Relaxed structures from a DFT study of B6C (Cmcm)

They can include metastable forms and reference structures, such as a clean host or a free molecule. Learned potentials proposed many of the starting structures, and made any amorphous part.

A crystal (B6C), relaxed in rev-vdW-DF2:
{"group": "Cmcm", "cell": {"a": 5.547, "b": 8.753, "c": 8.923}, "sites": [["B", "8f", 0, 0.2467, 0.0904], ["B", "8f", 0, 0.4495, 0.0809], ["B", "8g", 0.1654, 0.4837, 0.75], ["B", "8g", 0.1732, 0.1812, 0.25], ["B", "16h", 0.2395, 0.1483, 0.6503], ["C", "8f", 0, 0.169, 0.5646]]}
